Relaxed surfaces of HfAl2Ge (I4/mmm)

Miller indices refer to the conventional cell with roughly a = 3.9 Å, c = 9.1 Å. A slab's termination, or an adsorbate's site, needn't be the most stable one. Unless it was free, the lattice is the bulk crystal's, which may come from another functional.

A (112) slab with O added as an adsorbate (Al8Ge4Hf4O), relaxed in RPBE with the first 8 atoms held:
17
Lattice="5.365 0 0 0 5.5408 0 0 0 22.1173" pbc="T T F"
Ge 5.081 2.77 5.825
Al 2.588 1.366 6.227
Al 2.588 4.174 6.227
Hf 5.249 0 6.327
Ge 3.798 0 8.58
Al 1.2 1.4 8.596
Hf 3.908 2.77 8.605
Al 1.2 4.141 8.596
Al 5.206 1.362 11.004
Ge 2.677 2.754 10.982
Al 5.204 4.157 11.009
Hf 2.535 5.525 11.083
Hf 1.321 2.755 13.243
Al 4.007 1.351 13.516
Al 4.011 4.169 13.536
Ge 1.293 5.526 13.742
O 3.114 2.753 14.36
